Relaxed surfaces of PtTa2 (P4/nmm)

Miller indices refer to the conventional cell with roughly a = 3.3 Å, c = 9.3 Å. A slab's termination, or an adsorbate's site, needn't be the most stable one. Unless it was free, the lattice is the bulk crystal's, which may come from another functional.

A (001) slab (4 Pt and 8 Ta atoms), relaxed in r2SCAN:
12
Lattice="3.3586 0 0 0 3.3586 0 0 0 31.5024" pbc="T T F"
Pt 2.519 2.519 7.508
Ta 0.84 0.84 8.759
Ta 2.519 2.519 10.426
Ta 0.84 0.84 11.941
Ta 2.519 2.519 13.652
Pt 0.84 0.84 14.93
Pt 2.519 2.519 16.572
Ta 0.84 0.84 17.851
Ta 2.519 2.519 19.561
Ta 0.84 0.84 21.076
Ta 2.519 2.519 22.744
Pt 0.84 0.84 23.994

A (110) slab (10 Pt and 20 Ta atoms), relaxed in r2SCAN:
30
Lattice="4.7498 0 0 0 9.123 0 0 0 24.3996" pbc="T T F"
Pt 2.375 0.894 7.479
Ta 0 2.102 7.527
Ta 2.375 3.853 7.538
Ta 0 5.27 7.538
Ta 2.375 7.021 7.527
Pt 0 8.229 7.479
Pt 0 0.828 9.805
Ta 2.375 2.102 9.82
Ta 0 3.788 9.843
Ta 2.375 5.335 9.843
Ta 0 7.021 9.82
Pt 2.375 8.295 9.805
Pt 2.375 0.821 12.2
Ta 0 2.108 12.2
Ta 2.375 3.815 12.2
Ta 0 5.308 12.2
Ta 2.375 7.015 12.2
Pt 0 8.302 12.2
Pt 0 0.828 14.595
Ta 2.375 2.102 14.579
Ta 0 3.788 14.557
Ta 2.375 5.335 14.557
Ta 0 7.021 14.579
Pt 2.375 8.295 14.595
Pt 2.375 0.894 16.921
Ta 0 2.102 16.873
Ta 2.375 3.853 16.862
Ta 0 5.27 16.862
Ta 2.375 7.021 16.873
Pt 0 8.229 16.921

A (111) slab (10 Pt and 20 Ta atoms), relaxed in r2SCAN:
30
Lattice="4.7498 0 0 2.3749 9.427 0 0 0 25.9775" pbc="T T F"
Pt 4.75 0.67 7.633
Ta 2.375 1.836 7.937
Ta 4.75 3.468 8.342
Ta 2.375 4.783 8.672
Ta 4.749 6.466 9.081
Pt 2.374 7.613 9.176
Pt 4.75 9.261 9.611
Ta 4.75 1.124 10.115
Ta 2.375 2.739 10.535
Ta 4.749 4.262 10.946
Ta 2.375 5.918 11.315
Pt 4.75 7.152 11.622
Pt 2.375 8.704 12.031
Ta 2.375 0.518 12.337
Ta 4.75 2.174 12.808
Ta 2.375 3.663 13.17
Ta 4.75 5.32 13.64
Pt 2.375 6.56 13.946
Pt 4.75 8.112 14.355
Ta 2.375 9.346 14.662
Ta 2.375 1.576 15.032
Ta 4.75 3.098 15.443
Ta 2.375 4.713 15.862
Pt 4.75 6.004 16.367
Pt 2.375 7.651 16.801
Ta 4.75 8.799 16.897
Ta 4.75 1.054 17.305
Ta 2.375 2.369 17.635
Ta 4.75 4.001 18.041
Pt 2.375 5.167 18.345

A (212) slab (16 Pt and 32 Ta atoms), relaxed in r2SCAN:
48
Lattice="7.5101 0 0 1.502 9.6049 0 0 0 26.0701" pbc="T T F"
Ta 1.059 6.406 7.749
Ta 3.319 8.034 7.885
Pt 5.575 9.56 8.075
Pt 6.293 1.864 8.217
Ta 0.992 3.297 8.648
Ta 3.31 5.196 8.641
Ta 5.652 6.792 8.961
Pt 3.44 2.489 9.086
Ta 7.902 8.715 9.071
Pt 1.146 0.593 9.246
Ta 5.645 3.795 9.846
Ta 7.907 5.6 10.155
Ta 2.635 7.325 10.349
Ta 4.855 9.153 10.489
Pt 5.586 1.029 10.808
Pt 7.886 2.762 11.099
Ta 2.661 4.179 11.29
Ta 4.874 6.077 11.504
Ta 7.111 7.776 11.722
Ta 0.36 0.015 11.892
Pt 2.633 1.466 12.197
Pt 4.903 3.25 12.371
Ta 7.135 4.696 12.767
Ta 1.893 6.535 12.914
Ta 4.115 8.237 13.156
Ta 4.881 0.472 13.303
Pt 7.113 1.917 13.699
Pt 1.873 3.702 13.873
Ta 4.146 5.152 14.178
Ta 6.408 6.996 14.348
Ta 8.644 8.696 14.567
Ta 1.845 0.989 14.78
Pt 4.13 2.406 14.971
Pt 6.431 4.138 15.262
Ta 1.153 5.62 15.581
Ta 3.373 7.448 15.721
Ta 5.611 9.173 15.915
Ta 6.371 1.372 16.224
Pt 3.36 4.575 16.824
Pt 1.066 2.678 16.984
Ta 5.616 6.058 16.999
Ta 7.867 7.98 17.109
Ta 3.515 1.871 17.422
Ta 2.698 9.577 17.429
Pt 5.723 3.304 17.853
Pt 7.943 5.212 17.995
Ta 2.689 6.739 18.185
Ta 4.949 8.367 18.321

A (106) slab (16 Pt and 32 Ta atoms), relaxed in r2SCAN:
48
Lattice="3.3586 0 0 0 22.1206 0 0 0 27.9469" pbc="T T F"
Pt 0.84 21.55 7.712
Ta 2.519 1.521 8.258
Ta 0.84 3.675 8.878
Pt 0.84 18.65 8.978
Ta 2.519 5.824 9.477
Ta 2.519 20.663 9.55
Pt 0.84 15.694 10.201
Ta 0.84 8.079 10.308
Ta 0.84 0.737 10.359
Pt 2.519 10.181 10.653
Ta 2.519 17.674 10.83
Ta 2.519 2.894 10.981
Pt 0.84 12.521 11.343
Ta 0.84 5.144 11.705
Ta 0.84 19.84 11.742
Ta 2.519 14.563 11.979
Pt 2.519 7.214 12.169
Ta 2.519 21.995 12.469
Pt 0.84 9.45 12.799
Ta 0.84 16.798 12.962
Ta 2.519 11.521 13.19
Ta 0.84 2.11 13.26
Pt 2.519 4.203 13.602
Ta 2.519 18.968 13.818
Ta 0.84 13.738 14.129
Pt 0.84 6.382 14.345
Ta 2.519 8.475 14.687
Ta 0.84 21.185 14.757
Ta 2.519 15.907 14.985
Pt 2.519 1.135 15.148
Ta 0.84 10.71 15.478
Pt 0.84 3.371 15.778
Ta 0.84 18.143 15.968
Ta 2.519 5.441 16.242
Ta 2.519 12.865 16.205
Pt 2.519 20.184 16.604
Ta 0.84 7.691 16.966
Ta 0.84 15.032 17.116
Pt 0.84 0.404 17.294
Ta 2.519 2.506 17.639
Ta 2.519 9.848 17.588
Pt 2.519 17.012 17.746
Ta 0.84 12.042 18.397
Ta 0.84 4.761 18.47
Pt 2.519 14.055 18.969
Ta 2.519 6.91 19.068
Ta 0.84 9.064 19.689
Pt 2.519 11.155 20.234

A (103) slab (10 Pt and 20 Ta atoms), relaxed in r2SCAN:
30
Lattice="3.3586 0 0 0 13.5924 0 0 0 24.1789" pbc="T T F"
Ta 0.84 1.85 7.644
Ta 2.519 4.091 7.627
Pt 2.519 8.586 7.573
Pt 0.84 10.973 7.609
Ta 2.519 13.153 7.631
Ta 0.84 6.496 7.815
Ta 2.519 10.619 9.654
Pt 2.519 6.197 9.841
Pt 0.84 8.529 9.848
Ta 0.84 13.009 9.844
Ta 2.519 1.693 9.854
Ta 0.84 4.074 9.948
Ta 2.519 8.151 11.928
Pt 2.519 3.718 12.022
Ta 0.84 10.535 12.073
Ta 2.519 12.814 12.106
Pt 0.84 6.038 12.157
Ta 0.84 1.606 12.251
Ta 2.519 5.683 14.231
Pt 2.519 1.227 14.331
Pt 0.84 3.56 14.338
Ta 0.84 8.063 14.325
Ta 2.519 10.34 14.335
Ta 0.84 12.73 14.525
Ta 2.519 3.26 16.364
Ta 2.519 7.906 16.535
Ta 0.84 10.196 16.548
Pt 0.84 1.171 16.606
Ta 0.84 5.665 16.552
Pt 2.519 12.376 16.57

A (214) slab (18 Pt and 36 Ta atoms), relaxed in r2SCAN:
54
Lattice="7.5101 0 0 3.004 10.9237 0 0 0 25.9131" pbc="T T F"
Pt 10.067 10.789 7.62
Ta 7.787 9.273 7.844
Ta 5.571 7.529 8.039
Ta 3.219 5.997 8.23
Pt 6.377 2.538 8.448
Ta 8.512 4.016 8.617
Pt 4.082 0.795 8.724
Ta 4.931 10.185 8.811
Pt 3.489 3.421 9.043
Ta 2.687 8.479 9.186
Ta 7.973 6.73 9.295
Ta 5.641 4.904 9.513
Pt 1.246 1.642 9.874
Ta 6.389 0.171 10.044
Ta 7.139 9.21 10.397
Ta 4.876 7.509 10.608
Ta 2.662 5.644 10.88
Pt 7.886 4.226 11.057
Pt 5.572 2.453 11.167
Ta 3.377 0.952 11.291
Ta 4.13 10.064 11.578
Ta 9.414 8.335 11.85
Pt 4.931 4.996 12.111
Ta 7.141 6.521 12.169
Pt 2.651 3.247 12.418
Ta 7.87 1.777 12.504
Ta 8.641 10.85 12.864
Ta 6.38 9.161 13.049
Ta 4.146 7.31 13.409
Pt 1.855 5.841 13.495
Ta 4.875 2.566 13.744
Pt 7.085 4.091 13.802
Ta 2.602 0.752 14.063
Ta 3.38 9.948 14.335
Ta 8.639 8.136 14.622
Pt 6.444 6.635 14.746
Pt 4.13 4.862 14.856
Ta 1.844 3.444 15.033
Ta 7.14 1.578 15.305
Ta 7.881 10.801 15.516
Ta 5.627 8.917 15.869
Pt 3.26 7.445 16.039
Ta 6.375 4.183 16.4
Ta 4.043 2.357 16.618
Ta 1.82 0.608 16.728
Pt 8.527 5.666 16.87
Ta 10.089 9.826 17.102
Pt 7.934 8.293 17.189
Ta 3.505 5.072 17.296
Pt 5.639 6.549 17.465
Ta 1.287 3.091 17.683
Ta 6.445 1.559 17.874
Ta 7.233 10.738 18.069
Pt 4.953 9.222 18.293

A (102) slab (10 Pt and 20 Ta atoms), relaxed in r2SCAN:
30
Lattice="3.3586 0 0 0 11.3292 0 0 0 27.9617" pbc="T T F"
Ta 0.84 2.425 7.726
Ta 2.519 0.218 7.985
Pt 0.84 9.422 8.374
Pt 2.519 7.131 8.742
Ta 0.84 5.197 9.348
Ta 2.519 2.761 9.778
Ta 0.84 0.518 10.173
Ta 2.519 9.484 10.471
Pt 0.84 7.458 11.038
Pt 2.519 5.165 11.419
Ta 0.84 3.144 12.123
Ta 2.519 0.763 12.433
Ta 0.84 9.876 12.842
Ta 2.519 7.541 13.163
Pt 0.84 5.512 13.747
Pt 2.519 3.207 14.215
Ta 0.84 1.177 14.799
Ta 2.519 10.171 15.12
Ta 0.84 7.955 15.529
Ta 2.519 5.574 15.839
Pt 0.84 3.554 16.543
Pt 2.519 1.261 16.923
Ta 0.84 10.563 17.491
Ta 2.519 8.201 17.789
Ta 0.84 5.958 18.183
Ta 2.519 3.522 18.613
Pt 0.84 1.588 19.22
Pt 2.519 10.626 19.588
Ta 0.84 8.501 19.977
Ta 2.519 6.294 20.235

A (107) slab (18 Pt and 36 Ta atoms), relaxed in r2SCAN with the first 26 atoms held:
54
Lattice="3.3586 0 0 0 25.2184 0 0 0 28.5554" pbc="T T F"
Ta 2.519 17.369 11.683
Ta 0.84 4.888 12.012
Ta 2.519 24.792 12.244
Pt 0.84 12.208 12.31
Pt 2.519 6.917 12.6
Ta 0.84 19.552 12.666
Ta 2.519 14.238 12.898
Ta 0.84 1.756 13.227
Pt 0.84 9.077 13.525
Ta 2.519 21.661 13.459
Pt 2.519 3.786 13.815
Ta 0.84 16.42 13.881
Ta 2.519 11.107 14.113
Ta 0.84 23.844 14.442
Pt 0.84 5.946 14.74
Ta 2.519 18.53 14.674
Pt 2.519 0.655 15.03
Ta 0.84 13.289 15.096
Ta 2.519 7.975 15.328
Ta 0.84 20.712 15.657
Ta 2.519 15.399 15.89
Pt 0.84 2.815 15.955
Pt 2.519 22.742 16.245
Ta 0.84 10.158 16.311
Ta 2.519 4.844 16.543
Ta 0.84 17.581 16.872
Pt 0.84 24.682 7.547
Ta 2.519 1.527 8.239
Pt 0.84 21.595 8.688
Ta 0.84 3.641 9.038
Ta 2.519 23.606 9.281
Ta 2.519 5.736 9.831
Pt 0.84 18.489 9.924
Ta 0.84 0.58 10.244
Ta 2.519 20.505 10.484
Ta 0.84 7.931 10.85
Ta 2.519 2.709 11.056
Pt 0.84 15.371 11.125
Pt 2.519 9.965 11.434
Ta 0.84 22.653 11.429
Ta 2.519 12.297 17.126
Pt 0.84 24.985 17.121
Pt 2.519 19.579 17.43
Ta 0.84 7.023 17.499
Ta 2.519 1.801 17.705
Ta 0.84 14.445 18.072
Ta 2.519 9.152 18.312
Pt 2.519 16.461 18.631
Ta 0.84 3.996 18.724
Ta 0.84 11.344 19.274
Ta 2.519 6.091 19.518
Pt 2.519 13.356 19.867
Ta 0.84 8.205 20.316
Pt 2.519 10.268 21.009

A (213) slab (16 Pt and 32 Ta atoms), relaxed in r2SCAN:
48
Lattice="7.5101 0 0 -1.502 10.1752 0 0 0 25.8301" pbc="T T F"
Pt 1.072 1.018 7.728
Ta 2.567 8.04 7.833
Ta 4.817 9.702 7.773
Ta 3.393 0.275 8.849
Ta 4.833 7.002 8.846
Pt 0.382 3.577 8.885
Pt 5.562 1.827 8.983
Ta -0.354 8.616 8.991
Ta 2.503 5.103 9.101
Pt 4.966 4.409 9.604
Pt 2.752 2.539 10.143
Ta 0.381 1.03 10.17
Ta -0.355 5.756 10.265
Ta 1.904 7.577 10.336
Ta 4.144 9.311 10.296
Ta 4.852 1.622 11.528
Pt 7.035 3.143 11.587
Pt 1.89 4.889 11.6
Ta 4.175 6.31 11.62
Ta -1.11 8.226 11.582
Ta 1.108 9.968 11.556
Ta 1.851 2.289 12.763
Pt 6.411 5.539 12.846
Ta 7.119 0.448 12.915
Ta 3.396 8.865 12.915
Pt 4.103 3.773 12.984
Ta 1.153 7.024 13.067
Ta 4.114 1.087 14.248
Ta 6.339 3.002 14.21
Pt 1.114 4.423 14.231
Pt 3.479 6.169 14.243
Ta 5.663 7.691 14.302
Ta 0.394 9.519 14.274
Ta 6.37 0.002 15.534
Ta 1.1 1.736 15.494
Ta 3.359 3.557 15.566
Pt 0.252 6.773 15.687
Ta 2.623 8.282 15.66
Pt 5.549 4.903 16.227
Ta 0.501 4.21 16.729
Ta 3.358 0.696 16.839
Pt 4.952 7.486 16.847
Pt 2.622 5.736 16.945
Ta 5.681 2.311 16.984
Ta -0.389 9.037 16.981
Ta 0.437 1.273 17.997
Pt 1.932 8.294 18.102
Ta 4.195 9.785 18.057

A (322) slab (24 Pt and 48 Ta atoms), relaxed in r2SCAN:
72
Lattice="9.7216 0 0 3.481 11.5986 0 0 0 25.6965" pbc="T T F"
Ta 2.434 1.428 7.814
Ta 6.763 10.369 7.771
Pt 1.785 4.066 7.873
Pt 10.409 6.813 7.984
Ta 5.242 0.518 8.327
Ta 9.783 9.365 8.318
Ta 4.491 3.228 8.485
Ta 3.405 6.029 8.592
Pt 2.827 8.626 8.74
Pt 11.445 11.335 8.835
Ta 7.441 2.356 9.091
Ta 6.342 5.115 9.104
Pt 9.091 4.352 9.323
Ta 5.609 7.831 9.319
Pt 10.116 1.559 9.443
Ta 4.546 10.562 9.397
Ta 8.575 6.895 9.85
Ta 7.635 9.633 10.134
Ta 3.259 0.716 10.253
Ta 2.269 3.418 10.299
Pt 11.338 6.036 10.518
Pt 10.414 8.75 10.749
Ta 9.806 11.388 10.904
Ta 5.321 2.542 10.993
Ta 4.421 5.238 11.082
Ta 3.424 7.979 11.222
Pt 12.5 10.608 11.488
Pt 8.105 1.735 11.554
Ta 7.492 4.358 11.659
Ta 6.42 7.058 11.845
Ta 5.554 9.742 12.043
Ta 1.084 0.9 12.094
Pt 10.184 3.539 12.232
Pt 9.221 6.267 12.376
Ta 8.598 8.849 12.699
Ta 7.601 11.583 12.801
Ta 3.281 2.657 12.896
Ta 2.284 5.391 12.998
Pt 11.383 7.973 13.321
Pt 10.419 10.701 13.465
Ta 6.317 1.741 13.603
Ta 5.328 4.499 13.653
Ta 4.462 7.182 13.852
Ta 3.39 9.882 14.037
Pt 9.018 0.906 14.143
Pt 8.104 3.632 14.208
Ta 7.458 6.262 14.475
Ta 6.461 9.002 14.614
Ta 2.08 0.099 14.704
Ta 1.076 2.852 14.792
Pt 10.189 5.491 14.947
Pt 9.266 8.204 15.179
Ta 4.141 1.925 15.443
Ta 8.612 10.822 15.398
Ta 3.247 4.607 15.563
Ta 2.307 7.345 15.846
Pt 7.007 1.082 16.254
Ta 6.335 3.678 16.3
Ta 5.273 6.409 16.377
Pt 11.512 9.888 16.373
Ta 9.682 0.285 16.606
Ta 4.54 9.125 16.592
Pt 9.159 2.905 16.861
Pt 8.055 5.614 16.957
Ta 7.477 8.211 17.105
Ta 6.391 11.012 17.212
Ta 2.159 2.124 17.37
Ta 10.821 4.875 17.379
Pt 10.195 7.427 17.713
Pt 9.097 10.175 17.824
Ta 4.967 1.214 17.883
Ta 4.119 3.871 17.926

A (223) slab (20 Pt and 40 Ta atoms), relaxed in r2SCAN:
60
Lattice="4.7498 0 0 2.3749 19.5877 0 0 0 27.5756" pbc="T T F"
Pt 4.75 0.71 7.559
Ta 2.375 1.664 8.173
Ta 4.75 3.245 8.696
Pt 2.375 9.855 8.776
Ta 2.375 4.484 9.176
Ta 4.75 10.974 9.22
Pt 4.75 19 9.746
Ta 4.75 6.094 9.77
Ta 2.375 12.547 9.814
Pt 2.375 7.215 9.99
Ta 4.75 0.664 10.144
Ta 4.75 13.802 10.305
Pt 4.75 8.786 10.643
Ta 2.375 2.209 10.791
Ta 2.375 15.406 10.89
Pt 4.75 16.532 11.103
Ta 2.375 10.017 11.295
Ta 4.75 3.684 11.365
Pt 2.375 18.13 11.716
Ta 2.375 5.28 11.935
Ta 4.75 11.559 11.909
Ta 4.75 19.332 12.324
Pt 4.75 6.459 12.38
Ta 2.375 13.03 12.494
Ta 4.75 1.352 12.933
Pt 2.375 7.953 12.961
Ta 4.75 14.633 13.09
Ta 4.75 9.147 13.422
Ta 2.375 2.807 13.485
Pt 2.375 15.834 13.49
Ta 2.375 10.734 14.091
Pt 4.75 17.295 14.085
Ta 4.75 4.394 14.154
Ta 2.375 18.496 14.486
Pt 2.375 5.588 14.615
Ta 4.75 12.189 14.643
Ta 2.375 0.511 15.082
Pt 4.75 7.081 15.196
Ta 2.375 13.796 15.251
Ta 2.375 8.261 15.641
Ta 4.75 1.981 15.667
Pt 4.75 14.999 15.86
Ta 4.75 9.856 16.21
Ta 2.375 3.524 16.28
Pt 2.375 16.597 16.472
Ta 4.75 17.722 16.685
Ta 2.375 11.332 16.784
Pt 4.75 4.755 16.933
Ta 2.375 19.327 17.271
Ta 4.75 12.877 17.432
Pt 2.375 6.325 17.585
Ta 2.375 0.994 17.762
Ta 4.75 7.447 17.805
Pt 2.375 14.129 17.829
Ta 4.75 2.567 18.356
Ta 2.375 9.057 18.399
Pt 2.375 3.686 18.8
Ta 4.75 10.296 18.879
Ta 2.375 11.877 19.403
Pt 4.75 12.831 20.017
